Relaxed structures: NaSrIn3P4

In NaSrIn3P4, every Sr atom was replaced by Ca, Ba or Eu. Each began in the structure of NaSrIn3P4, and the atoms and the lattice relaxed within its symmetry.

NaCaIn3P4 (P-43m), held on the lattice of NaSrIn3P4, relaxed in PBE (VASP):
{"group": "P-43m", "cell": {"a": 6.345}, "sites": [["Ca", "1a", 0, 0, 0], ["In", "3c", 0, 0.5, 0.5], ["Na", "1b", 0.5, 0.5, 0.5], ["P", "4e", 0.2556, 0.2556, 0.7444]]}
